Relaxed structures from a DFT study of an adlayer of hfac on Ru(0001)

They can include metastable forms and reference structures, such as a clean host or a free molecule. Learned potentials proposed many of the starting structures, and made any amorphous part.

A slab (C25F30H5O10Ru100), relaxed in rev-vdW-DF2 with the first 50 atoms held:
170
Lattice="13.5531 0 0 -6.7765 11.7373 0 0 0 27.5" pbc="T T F"
Ru 0 1.565 6
Ru 2.711 1.565 6
Ru 5.421 1.565 6
Ru 8.132 1.565 6
Ru 10.842 1.565 6
Ru -1.355 3.912 6
Ru 1.355 3.912 6
Ru 4.066 3.912 6
Ru 6.777 3.912 6
Ru 9.487 3.912 6
Ru -2.711 6.26 6
Ru 0 6.26 6
Ru 2.711 6.26 6
Ru 5.421 6.26 6
Ru 8.132 6.26 6
Ru -4.066 8.607 6
Ru -1.355 8.607 6
Ru 1.355 8.607 6
Ru 4.066 8.607 6
Ru 6.776 8.607 6
Ru -5.421 10.955 6
Ru -2.711 10.955 6
Ru 0 10.955 6
Ru 2.711 10.955 6
Ru 5.421 10.955 6
Ru 1.355 0.782 8.138
Ru 4.066 0.782 8.138
Ru 6.777 0.782 8.138
Ru 9.487 0.782 8.138
Ru 12.198 0.782 8.138
Ru 0 3.13 8.138
Ru 2.711 3.13 8.138
Ru 5.421 3.13 8.138
Ru 8.132 3.13 8.138
Ru 10.843 3.13 8.138
Ru -1.355 5.477 8.138
Ru 1.355 5.477 8.138
Ru 4.066 5.477 8.138
Ru 6.777 5.477 8.138
Ru 9.487 5.477 8.138
Ru -2.711 7.825 8.138
Ru 0 7.825 8.138
Ru 2.711 7.825 8.138
Ru 5.421 7.825 8.138
Ru 8.132 7.825 8.138
Ru -4.066 10.172 8.138
Ru -1.355 10.172 8.138
Ru 1.355 10.172 8.138
Ru 4.066 10.172 8.138
Ru 6.777 10.172 8.138
Ru 5.411 1.59 10.245
Ru 8.148 1.574 10.233
Ru -4.075 8.608 10.245
Ru -5.429 10.967 10.248
Ru -2.707 10.979 10.223
Ru 0.009 10.953 10.234
Ru 0.003 1.557 10.306
Ru 2.698 1.573 10.295
Ru 10.853 1.575 10.292
Ru -1.36 3.902 10.29
Ru 1.354 3.913 10.289
Ru 4.028 3.934 10.278
Ru 6.774 3.914 10.267
Ru 9.495 3.921 10.286
Ru 0.022 6.248 10.292
Ru 2.708 6.242 10.316
Ru -2.711 6.25 10.266
Ru 5.407 6.261 10.284
Ru 8.143 6.269 10.265
Ru -1.343 8.594 10.254
Ru 1.368 8.604 10.287
Ru 4.054 8.59 10.295
Ru 6.771 8.599 10.281
Ru 2.71 10.957 10.261
Ru 5.413 10.965 10.288
Ru 4.123 0.75 12.345
Ru 6.759 0.815 12.27
Ru 9.45 0.764 12.311
Ru 0.006 3.113 12.334
Ru 5.41 3.143 12.316
Ru 8.12 3.135 12.31
Ru -1.365 5.476 12.309
Ru 6.814 5.503 12.287
Ru 9.481 5.494 12.329
Ru 2.732 7.809 12.343
Ru -2.711 7.867 12.278
Ru -0.01 7.852 12.334
Ru 5.402 7.853 12.331
Ru 4.074 10.126 12.314
Ru -4.053 10.202 12.278
Ru -1.396 10.22 12.26
Ru 6.763 10.186 12.327
Ru 1.342 0.723 12.387
Ru 12.154 0.794 12.386
Ru 2.708 3.104 12.409
Ru 10.79 3.123 12.387
Ru 8.18 7.884 12.414
Ru 1.367 10.169 12.421
Ru 1.298 5.493 12.581
Ru 4.131 5.481 12.562
O -5.906 11.088 14.023
O -1.714 11.378 13.978
C 6.358 0.123 14.231
H 5.537 3.499 14.182
O 9.234 0.467 14.281
C 4.725 4.332 14.31
O -1.224 5.427 14.293
O 6.753 5.595 14.282
O -2.827 8.108 14.261
C -4.774 10.285 14.29
O 12.15 0.652 14.431
O 10.021 3.121 14.422
O -0.184 7.963 14.441
C 0.531 10.74 14.385
C 1.929 10.981 14.43
C 0.036 5.038 14.492
C 5.444 5.567 14.514
C 8.417 8.845 14.458
O 2.799 3.036 14.55
C -4.078 7.922 14.607
C 1.131 6.022 14.68
F 0.103 2.663 14.821
F 4.074 10.056 14.792
F 9.572 5.592 14.861
H 0.135 9.866 14.905
F 5.497 7.867 15.043
H 7.518 8.636 15.043
C 3.681 3.718 15.119
C 0.492 7.22 15.166
F 7.139 2.139 15.252
H 1.923 5.642 15.321
C 2.792 10.104 15.294
C 6.345 1.057 15.431
F 2.368 8.825 15.357
C 0.049 3.863 15.492
C 5.054 6.649 15.506
F 2.769 0.399 15.583
C 11.797 0.838 15.632
C 10.055 2.67 15.61
C 9.375 6.762 15.573
C -4.106 10.797 15.588
F 5.096 1.512 15.655
F 3.73 6.757 15.684
F -2.9 10.253 15.85
C 10.849 1.683 16.19
F -1.074 3.881 16.217
F 8.157 4.088 16.237
F 8.218 6.697 16.232
F 6.13 10.538 16.287
F 1.058 3.87 16.369
F -3.189 6.833 16.477
F 6.757 0.445 16.568
F 2.888 10.558 16.555
C 12.626 0.052 16.686
C 9.179 3.37 16.705
C 3.805 3.695 16.679
F 5.621 6.468 16.708
C 0.363 7.436 16.701
F -4.871 10.448 16.663
F 0.23 0.725 16.896
F 5.114 3.728 17.017
F -0.056 8.678 16.988
F 3.245 2.602 17.199
F -0.544 6.554 17.176
H 10.736 1.585 17.266
F 3.232 4.778 17.255
F 1.527 7.21 17.337
F 9.977 4.204 17.427
F 8.674 2.462 17.577
F 5.227 11.69 17.884

A slab (C25F30H5O10Ru100), relaxed in rev-vdW-DF2 with the first 50 atoms held:
170
Lattice="13.5531 0 0 -6.7765 11.7373 0 0 0 27.5" pbc="T T F"
Ru 0 1.565 6
Ru 2.711 1.565 6
Ru 5.421 1.565 6
Ru 8.132 1.565 6
Ru 10.842 1.565 6
Ru -1.355 3.912 6
Ru 1.355 3.912 6
Ru 4.066 3.912 6
Ru 6.777 3.912 6
Ru 9.487 3.912 6
Ru -2.711 6.26 6
Ru 0 6.26 6
Ru 2.711 6.26 6
Ru 5.421 6.26 6
Ru 8.132 6.26 6
Ru -4.066 8.607 6
Ru -1.355 8.607 6
Ru 1.355 8.607 6
Ru 4.066 8.607 6
Ru 6.776 8.607 6
Ru -5.421 10.955 6
Ru -2.711 10.955 6
Ru 0 10.955 6
Ru 2.711 10.955 6
Ru 5.421 10.955 6
Ru 1.355 0.782 8.138
Ru 4.066 0.782 8.138
Ru 6.777 0.782 8.138
Ru 9.487 0.782 8.138
Ru 12.198 0.782 8.138
Ru 0 3.13 8.138
Ru 2.711 3.13 8.138
Ru 5.421 3.13 8.138
Ru 8.132 3.13 8.138
Ru 10.843 3.13 8.138
Ru -1.355 5.477 8.138
Ru 1.355 5.477 8.138
Ru 4.066 5.477 8.138
Ru 6.777 5.477 8.138
Ru 9.487 5.477 8.138
Ru -2.711 7.825 8.138
Ru 0 7.825 8.138
Ru 2.711 7.825 8.138
Ru 5.421 7.825 8.138
Ru 8.132 7.825 8.138
Ru -4.066 10.172 8.138
Ru -1.355 10.172 8.138
Ru 1.355 10.172 8.138
Ru 4.066 10.172 8.138
Ru 6.777 10.172 8.138
Ru 0.013 1.559 10.266
Ru 2.694 1.568 10.277
Ru 5.424 1.576 10.272
Ru 8.13 1.559 10.265
Ru 10.847 1.56 10.269
Ru -1.357 3.906 10.265
Ru 1.36 3.907 10.269
Ru 4.08 3.907 10.266
Ru 6.76 3.916 10.277
Ru 9.49 3.924 10.272
Ru -2.727 6.263 10.277
Ru 0.003 6.272 10.272
Ru 2.708 6.254 10.265
Ru 5.426 6.255 10.269
Ru 8.145 6.254 10.266
Ru -4.062 8.602 10.269
Ru -1.342 8.601 10.266
Ru 1.339 8.611 10.277
Ru 4.069 8.619 10.272
Ru 6.775 8.601 10.265
Ru -2.713 10.949 10.264
Ru 0.004 10.95 10.269
Ru 2.724 10.949 10.266
Ru -5.418 10.966 10.272
Ru 5.405 10.958 10.277
Ru 4.07 0.765 12.284
Ru 6.792 0.785 12.311
Ru 9.513 0.778 12.342
Ru 12.21 0.803 12.333
Ru 0.026 3.125 12.342
Ru 8.136 3.113 12.284
Ru 10.857 3.133 12.311
Ru 2.723 3.151 12.333
Ru -1.35 5.461 12.285
Ru 1.37 5.48 12.31
Ru 4.091 5.473 12.342
Ru 6.789 5.498 12.333
Ru -2.698 7.846 12.334
Ru 2.715 7.808 12.284
Ru 5.436 7.827 12.311
Ru 8.157 7.82 12.342
Ru -4.051 10.174 12.31
Ru -1.33 10.168 12.342
Ru 1.367 10.193 12.333
Ru 6.781 10.156 12.284
Ru 1.333 0.752 12.537
Ru 5.399 3.099 12.537
Ru 9.465 5.447 12.537
Ru -0.022 7.796 12.537
Ru 4.044 10.143 12.536
O 4.36 0.862 14.237
O 8.434 3.21 14.237
O -1.048 5.559 14.237
O 3.014 7.905 14.236
O 7.076 10.253 14.236
H 12.539 0.643 14.261
H 3.05 2.991 14.26
H 7.117 5.334 14.261
H -2.37 7.682 14.262
H 1.694 10.027 14.26
C 0.116 0.897 14.353
O 9.633 0.888 14.421
O 0.148 3.236 14.418
C 4.18 3.243 14.352
O 4.212 5.582 14.42
C 8.246 5.59 14.353
C -1.24 7.94 14.353
O 8.277 7.93 14.42
O -1.211 10.28 14.418
C 2.823 10.285 14.352
C 4.943 2.025 14.509
C 9.012 4.375 14.51
C -0.472 6.726 14.511
C 3.59 9.07 14.51
C -5.897 11.417 14.511
F 7.004 0.993 14.965
F 11.075 3.347 14.972
F 1.589 5.7 14.984
F 5.653 8.044 14.973
F -3.84 10.382 14.98
C 0.254 2.164 15.059
C 4.319 4.509 15.059
C 8.383 6.857 15.06
C -1.106 9.207 15.059
C 2.958 11.551 15.06
C 6.042 1.798 15.536
C 10.111 4.15 15.539
C 0.624 6.506 15.543
C 4.688 8.847 15.54
C -4.803 11.189 15.544
F 2.555 0.573 15.995
F 6.624 2.919 15.984
F -2.863 5.274 15.985
F 1.202 7.633 15.985
F 5.266 9.971 15.988
F 5.578 1.12 16.601
C 0.354 2.337 16.589
F 9.645 3.474 16.605
C 4.425 4.679 16.589
F 0.155 5.837 16.612
C 8.485 7.027 16.59
F 4.222 8.169 16.605
C -1.005 9.381 16.59
F -5.276 10.514 16.607
C 3.053 11.719 16.591
F 11.001 0.575 16.925
F 1.53 2.923 16.918
F 5.601 5.267 16.915
F -3.896 7.623 16.917
F 0.167 9.977 16.915
F 8.832 0.771 17.031
F -0.636 3.135 17.029
F 3.435 5.473 17.035
F 7.489 7.817 17.033
F -2 10.171 17.031
F 0.255 1.162 17.235
F 4.332 3.502 17.233
F 8.397 5.851 17.234
F -1.092 8.206 17.236
F 2.962 10.541 17.231

A slab (C25F30H5O10Ru100), relaxed in rev-vdW-DF2 with the first 50 atoms held:
170
Lattice="13.5531 0 0 -6.7765 11.7373 0 0 0 27.5" pbc="T T F"
Ru 0 1.565 6
Ru 2.711 1.565 6
Ru 5.421 1.565 6
Ru 8.132 1.565 6
Ru 10.842 1.565 6
Ru -1.355 3.912 6
Ru 1.355 3.912 6
Ru 4.066 3.912 6
Ru 6.777 3.912 6
Ru 9.487 3.912 6
Ru -2.711 6.26 6
Ru 0 6.26 6
Ru 2.711 6.26 6
Ru 5.421 6.26 6
Ru 8.132 6.26 6
Ru -4.066 8.607 6
Ru -1.355 8.607 6
Ru 1.355 8.607 6
Ru 4.066 8.607 6
Ru 6.776 8.607 6
Ru -5.421 10.955 6
Ru -2.711 10.955 6
Ru 0 10.955 6
Ru 2.711 10.955 6
Ru 5.421 10.955 6
Ru 1.355 0.782 8.138
Ru 4.066 0.782 8.138
Ru 6.777 0.782 8.138
Ru 9.487 0.782 8.138
Ru 12.198 0.782 8.138
Ru 0 3.13 8.138
Ru 2.711 3.13 8.138
Ru 5.421 3.13 8.138
Ru 8.132 3.13 8.138
Ru 10.843 3.13 8.138
Ru -1.355 5.477 8.138
Ru 1.355 5.477 8.138
Ru 4.066 5.477 8.138
Ru 6.777 5.477 8.138
Ru 9.487 5.477 8.138
Ru -2.711 7.825 8.138
Ru 0 7.825 8.138
Ru 2.711 7.825 8.138
Ru 5.421 7.825 8.138
Ru 8.132 7.825 8.138
Ru -4.066 10.172 8.138
Ru -1.355 10.172 8.138
Ru 1.355 10.172 8.138
Ru 4.066 10.172 8.138
Ru 6.777 10.172 8.138
Ru 0.013 1.559 10.266
Ru 2.694 1.568 10.277
Ru 5.424 1.577 10.272
Ru 8.13 1.559 10.265
Ru 10.847 1.56 10.269
Ru -1.357 3.907 10.265
Ru 1.36 3.908 10.269
Ru 4.08 3.907 10.266
Ru 6.76 3.916 10.277
Ru 9.49 3.924 10.273
Ru -2.727 6.263 10.277
Ru 0.003 6.272 10.272
Ru 2.709 6.254 10.265
Ru 5.425 6.255 10.269
Ru 8.145 6.254 10.267
Ru -4.062 8.602 10.269
Ru -1.342 8.602 10.266
Ru 1.339 8.611 10.277
Ru 4.069 8.619 10.272
Ru 6.775 8.601 10.265
Ru -2.712 10.949 10.265
Ru 0.004 10.95 10.269
Ru 2.724 10.949 10.266
Ru -5.418 10.966 10.272
Ru 5.405 10.958 10.276
Ru 4.07 0.766 12.284
Ru 6.792 0.785 12.31
Ru 9.513 0.778 12.343
Ru 12.21 0.803 12.333
Ru 0.026 3.126 12.343
Ru 8.136 3.113 12.285
Ru 10.858 3.133 12.311
Ru 2.723 3.151 12.333
Ru -1.35 5.461 12.285
Ru 1.37 5.48 12.31
Ru 4.091 5.473 12.343
Ru 6.789 5.498 12.333
Ru -2.698 7.846 12.334
Ru 2.715 7.808 12.284
Ru 5.436 7.827 12.311
Ru 8.158 7.82 12.343
Ru -4.051 10.175 12.311
Ru -1.329 10.168 12.342
Ru 1.367 10.194 12.333
Ru 6.78 10.155 12.283
Ru 1.332 0.752 12.536
Ru 5.399 3.1 12.538
Ru 9.464 5.447 12.537
Ru -0.022 7.796 12.536
Ru 4.043 10.143 12.536
O 4.363 0.864 14.237
O 8.429 3.21 14.238
O -1.048 5.559 14.237
O 3.011 7.906 14.237
O 7.072 10.252 14.236
H 12.535 0.642 14.26
H 3.051 2.991 14.261
H 7.114 5.336 14.261
H -2.371 7.682 14.261
H 1.694 10.032 14.26
C 0.113 0.896 14.352
O 9.633 0.889 14.421
O 0.148 3.236 14.421
C 4.181 3.244 14.353
O 4.212 5.584 14.421
C 8.245 5.591 14.352
C -1.242 7.94 14.352
O 8.278 7.931 14.421
O -1.21 10.28 14.419
C 2.824 10.287 14.352
C 4.945 2.027 14.511
C 9.009 4.375 14.51
C -0.473 6.726 14.511
C 3.589 9.071 14.511
C -5.901 11.417 14.51
F 7.004 0.994 14.977
F 11.074 3.348 14.965
F 1.588 5.702 14.986
F 5.651 8.043 14.974
F -3.838 10.386 14.966
C 0.25 2.162 15.06
C 4.318 4.511 15.06
C 8.381 6.857 15.06
C -1.107 9.207 15.06
C 2.959 11.553 15.06
C 6.04 1.8 15.542
C 10.109 4.15 15.536
C 0.622 6.507 15.545
C 4.686 8.846 15.541
C -4.803 11.189 15.538
F 2.554 0.572 15.989
F 6.621 2.921 15.992
F -2.864 5.274 15.983
F 1.198 7.636 15.987
F 5.265 9.97 15.989
F 5.569 1.124 16.606
C 0.347 2.328 16.59
F 9.648 3.472 16.602
C 4.418 4.68 16.591
F 0.153 5.838 16.613
C 8.481 7.024 16.591
F 4.219 8.169 16.605
C -1.014 9.379 16.591
F -5.268 10.508 16.6
C 3.057 11.72 16.591
F 11.007 0.573 16.923
F 1.52 2.916 16.926
F 5.593 5.269 16.92
F -3.901 7.617 16.922
F 0.155 9.979 16.923
F 8.84 0.775 17.033
F -0.647 3.122 17.031
F 3.426 5.475 17.033
F 7.485 7.812 17.035
F -2.014 10.166 17.028
F 0.25 1.15 17.23
F 4.323 3.504 17.233
F 8.392 5.846 17.231
F -1.101 8.204 17.236
F 2.963 10.542 17.231

A slab (C30F36H6O12Ru100), relaxed in rev-vdW-DF2 with the first 50 atoms held:
184
Lattice="13.5531 0 0 -6.7765 11.7373 0 0 0 27.5" pbc="T T F"
Ru 0 1.565 6
Ru 2.711 1.565 6
Ru 5.421 1.565 6
Ru 8.132 1.565 6
Ru 10.842 1.565 6
Ru -1.355 3.912 6
Ru 1.355 3.912 6
Ru 4.066 3.912 6
Ru 6.777 3.912 6
Ru 9.487 3.912 6
Ru -2.711 6.26 6
Ru 0 6.26 6
Ru 2.711 6.26 6
Ru 5.421 6.26 6
Ru 8.132 6.26 6
Ru -4.066 8.607 6
Ru -1.355 8.607 6
Ru 1.355 8.607 6
Ru 4.066 8.607 6
Ru 6.776 8.607 6
Ru -5.421 10.955 6
Ru -2.711 10.955 6
Ru 0 10.955 6
Ru 2.711 10.955 6
Ru 5.421 10.955 6
Ru 1.355 0.782 8.138
Ru 4.066 0.782 8.138
Ru 6.777 0.782 8.138
Ru 9.487 0.782 8.138
Ru 12.198 0.782 8.138
Ru 0 3.13 8.138
Ru 2.711 3.13 8.138
Ru 5.421 3.13 8.138
Ru 8.132 3.13 8.138
Ru 10.843 3.13 8.138
Ru -1.355 5.477 8.138
Ru 1.355 5.477 8.138
Ru 4.066 5.477 8.138
Ru 6.777 5.477 8.138
Ru 9.487 5.477 8.138
Ru -2.711 7.825 8.138
Ru 0 7.825 8.138
Ru 2.711 7.825 8.138
Ru 5.421 7.825 8.138
Ru 8.132 7.825 8.138
Ru -4.066 10.172 8.138
Ru -1.355 10.172 8.138
Ru 1.355 10.172 8.138
Ru 4.066 10.172 8.138
Ru 6.777 10.172 8.138
Ru 0.014 1.579 10.225
Ru 10.824 1.584 10.242
Ru 2.707 1.571 10.265
Ru 5.431 1.567 10.254
Ru 8.122 1.588 10.279
Ru -1.361 3.906 10.275
Ru 1.361 3.92 10.267
Ru 4.078 3.912 10.273
Ru 6.776 3.913 10.284
Ru 9.504 3.915 10.312
Ru -2.711 6.263 10.291
Ru -0.005 6.268 10.293
Ru 2.716 6.268 10.294
Ru 5.414 6.26 10.303
Ru 8.129 6.263 10.277
Ru -4.072 8.598 10.269
Ru -1.344 8.604 10.3
Ru 1.363 8.585 10.309
Ru 4.053 8.603 10.313
Ru 6.776 8.596 10.284
Ru -2.714 10.949 10.276
Ru 5.427 10.931 10.254
Ru -5.426 10.957 10.266
Ru 0.004 10.961 10.29
Ru 2.705 10.958 10.261
Ru 1.349 0.773 12.29
Ru 4.036 0.773 12.279
Ru 9.507 0.75 12.301
Ru 12.223 0.765 12.251
Ru -0.003 3.127 12.314
Ru 5.438 3.088 12.346
Ru 2.718 3.154 12.316
Ru -1.367 5.483 12.328
Ru 1.338 5.481 12.316
Ru 6.765 5.482 12.327
Ru 9.482 5.495 12.33
Ru 5.415 7.832 12.334
Ru 8.12 7.845 12.34
Ru -4.08 10.18 12.3
Ru -1.373 10.192 12.306
Ru 6.777 10.189 12.32
Ru 4.045 10.253 12.34
Ru 8.146 3.165 12.367
Ru 4.066 5.404 12.36
Ru 2.728 7.763 12.431
Ru -2.682 7.856 12.367
Ru -0.029 7.851 12.438
Ru 1.362 10.123 12.351
Ru 6.813 0.754 12.474
Ru 10.88 3.15 12.484
O 3.627 11.647 14.029
O 3.095 4.286 14.12
C 11.551 0.707 14.238
C 5.882 1.233 14.338
O 5.357 2.47 14.298
O -0.254 3.268 14.285
O 8.134 8.45 14.292
C 11.141 2.113 14.437
O 1.397 9.923 14.404
O 8.146 3.231 14.519
O 2.625 7.223 14.505
O -2.557 7.977 14.454
C 7.329 1.003 14.563
C -1.551 3.231 14.567
F 3.709 0.374 14.65
F 9.184 5.939 14.718
F 5.392 7.845 14.726
C -0.178 8.161 14.678
F -1.432 10.674 14.81
F 1.961 2.099 14.891
F 7.009 5.801 14.885
H 10.204 2.222 14.976
H 0.314 7.193 15.008
F 6.218 10.674 14.959
H 7.561 0.086 15.095
C 4.988 0.253 15.086
C 7.943 2.17 15.142
F -1.613 5.51 15.158
C -1.572 8.088 15.202
C 0.723 9.243 15.195
F 4.001 9.481 15.193
C 12.408 0.124 15.351
C 3.383 3.921 15.371
H 4.903 5.275 15.426
C 8.114 6.375 15.483
C 8.089 7.896 15.467
C -1.894 4.251 15.637
C 3.225 7.36 15.647
C 4.418 8.29 15.637
F -0.162 0.951 15.718
C 2.469 2.825 15.921
O -4.84 10.723 15.943
F 10.373 4.229 16.019
C 4.386 4.542 16.051
F 4.995 0.387 16.397
O 0.759 5.938 16.398
F 4.905 11.587 16.46
F 1.436 3.32 16.615
F 3.128 1.975 16.715
C 8.197 2.156 16.686
F -1.158 4.043 16.732
F 8.239 5.853 16.684
C -1.991 8.06 16.705
C 8.061 8.548 16.67
C 0.965 9.765 16.682
F 1.956 10.676 16.663
F 5.05 8.454 16.793
C -5.244 9.961 16.812
C 2.877 6.878 16.887
F -2.902 7.094 16.92
F 9.466 1.77 16.966
F -2.553 9.246 17.03
F -0.151 10.37 17.13
F 7.99 3.367 17.211
C 1.654 6.212 17.197
F 7.375 1.284 17.288
C 4.921 4.622 17.407
F -0.969 7.834 17.526
H 7.922 7.953 17.572
F 1.307 8.844 17.582
O 5.691 5.54 17.673
H 3.546 7.118 17.708
F 1.547 0.087 18.327
F 5.203 2.425 18.317
C -5.476 10.513 18.252
C 4.625 3.624 18.575
F 6.789 10.296 18.631
C 1.411 5.902 18.718
F 3.307 3.423 18.775
F 0.795 4.724 18.885
F -4.676 9.874 19.145
F 0.63 6.856 19.279
F 2.573 5.893 19.418
F 5.147 4.091 19.715

A slab (C30F36H6O12Ru100), relaxed in rev-vdW-DF2 with the first 50 atoms held:
184
Lattice="13.5531 0 0 -6.7765 11.7373 0 0 0 27.5" pbc="T T F"
Ru 0 1.565 6
Ru 2.711 1.565 6
Ru 5.421 1.565 6
Ru 8.132 1.565 6
Ru 10.842 1.565 6
Ru -1.355 3.912 6
Ru 1.355 3.912 6
Ru 4.066 3.912 6
Ru 6.777 3.912 6
Ru 9.487 3.912 6
Ru -2.711 6.26 6
Ru 0 6.26 6
Ru 2.711 6.26 6
Ru 5.421 6.26 6
Ru 8.132 6.26 6
Ru -4.066 8.607 6
Ru -1.355 8.607 6
Ru 1.355 8.607 6
Ru 4.066 8.607 6
Ru 6.776 8.607 6
Ru -5.421 10.955 6
Ru -2.711 10.955 6
Ru 0 10.955 6
Ru 2.711 10.955 6
Ru 5.421 10.955 6
Ru 1.355 0.782 8.138
Ru 4.066 0.782 8.138
Ru 6.777 0.782 8.138
Ru 9.487 0.782 8.138
Ru 12.198 0.782 8.138
Ru 0 3.13 8.138
Ru 2.711 3.13 8.138
Ru 5.421 3.13 8.138
Ru 8.132 3.13 8.138
Ru 10.843 3.13 8.138
Ru -1.355 5.477 8.138
Ru 1.355 5.477 8.138
Ru 4.066 5.477 8.138
Ru 6.777 5.477 8.138
Ru 9.487 5.477 8.138
Ru -2.711 7.825 8.138
Ru 0 7.825 8.138
Ru 2.711 7.825 8.138
Ru 5.421 7.825 8.138
Ru 8.132 7.825 8.138
Ru -4.066 10.172 8.138
Ru -1.355 10.172 8.138
Ru 1.355 10.172 8.138
Ru 4.066 10.172 8.138
Ru 6.777 10.172 8.138
Ru 0.012 1.576 10.238
Ru 10.832 1.573 10.239
Ru 5.428 10.932 10.249
Ru 2.701 10.956 10.245
Ru 2.71 1.579 10.284
Ru 5.425 1.569 10.266
Ru 8.115 1.588 10.267
Ru -1.356 3.902 10.27
Ru 1.37 3.914 10.285
Ru 4.072 3.911 10.306
Ru 6.767 3.913 10.291
Ru 9.501 3.912 10.288
Ru -2.716 6.267 10.288
Ru 0.003 6.26 10.283
Ru 2.711 6.259 10.276
Ru 5.426 6.254 10.296
Ru 8.133 6.25 10.282
Ru -4.061 8.607 10.289
Ru -1.344 8.608 10.289
Ru 1.362 8.594 10.289
Ru 4.06 8.608 10.288
Ru 6.782 8.603 10.278
Ru -2.722 10.948 10.284
Ru -5.42 10.955 10.284
Ru -0.006 10.962 10.283
Ru 9.495 0.745 12.271
Ru 12.21 0.735 12.278
Ru 1.338 0.782 12.313
Ru 4.045 0.769 12.29
Ru -0.011 3.116 12.31
Ru -1.367 5.48 12.314
Ru 1.364 5.485 12.325
Ru 4.061 5.483 12.333
Ru 9.521 5.457 12.312
Ru 2.727 7.761 12.35
Ru 8.117 7.821 12.35
Ru 5.43 7.855 12.317
Ru 1.344 10.125 12.335
Ru -1.372 10.187 12.307
Ru 4.036 10.24 12.323
Ru 6.76 10.185 12.311
Ru 2.715 3.134 12.402
Ru 5.433 3.09 12.363
Ru 10.871 3.115 12.449
Ru 8.145 3.159 12.352
Ru 6.818 5.509 12.393
Ru -2.647 7.843 12.376
Ru 0.007 7.824 12.401
Ru -4.112 10.128 12.383
Ru 6.808 0.753 12.477
H 9.022 7.343 13.933
O 3.502 11.604 13.993
O 2.915 6.66 14.248
C 11.431 0.639 14.263
O 5.448 2.51 14.31
O -0.302 3.131 14.275
C 5.93 1.257 14.351
C 11.053 2.062 14.411
C -1.624 3.175 14.449
O 2.817 3.482 14.431
O 1.295 9.964 14.384
O 8.134 3.227 14.497
O 7.074 5.712 14.475
O -2.411 7.938 14.479
O -4.383 9.901 14.462
C 7.367 0.992 14.57
C -0.016 7.975 14.636
F 3.735 0.48 14.653
C 8.225 7.76 14.682
F -1.359 5.457 14.834
F 5.41 7.942 14.822
F 1.376 1.28 14.856
H 10.105 2.231 14.91
F 3.654 9.212 14.904
F -1.466 10.715 14.872
H 0.537 7.072 15.005
F 6.145 10.662 15.025
H 7.596 0.074 15.106
C 5.016 0.306 15.105
C 7.982 2.166 15.128
C 0.739 9.162 15.149
C 7.502 6.646 15.213
C -1.401 7.852 15.192
C -4.864 9.006 15.22
C -2.032 4.339 15.316
F 10.207 4.639 15.281
C 3.317 6.973 15.463
C 4.232 8.173 15.529
C 5.347 11.713 15.451
C 2.918 2.947 15.617
C 1.846 1.935 15.982
O 1.026 5.23 16.034
H 4.575 4.064 16.095
F 12.874 0.811 16.161
F 4.462 11.187 16.319
F 5.005 0.481 16.416
C 3.867 3.353 16.523
F 0.835 2.565 16.587
F -1.681 4.169 16.59
C 8.307 2.139 16.655
C 2.965 6.433 16.668
C 7.157 6.404 16.707
F -2.892 6.822 16.724
C -1.729 7.489 16.678
C -4.797 9.47 16.718
C 0.96 9.562 16.651
F 2.277 0.964 16.794
F 6.166 5.506 16.8
F 4.567 8.558 16.752
F 2.114 10.23 16.788
F -3.766 10.322 16.842
F 9.462 1.448 16.864
C 1.821 5.592 16.892
F 8.458 3.365 17.144
F 7.63 10.113 17.083
F -0.023 10.387 17.067
F -0.8 6.713 17.236
F 7.341 1.496 17.326
F 6.735 7.522 17.325
F 8.229 5.93 17.363
F -1.845 8.609 17.418
H 3.494 6.798 17.546
F 0.994 8.499 17.462
F -4.585 8.477 17.59
C 4.331 2.956 17.859
O 5.462 3.281 18.197
C 1.54 5.321 18.413
F 0.568 4.429 18.596
F 3.905 0.836 18.897
F 2.223 2.24 18.948
C 3.568 2.15 18.976
F 2.671 4.899 19.038
F 1.18 6.471 19.037
F 3.971 2.593 20.178
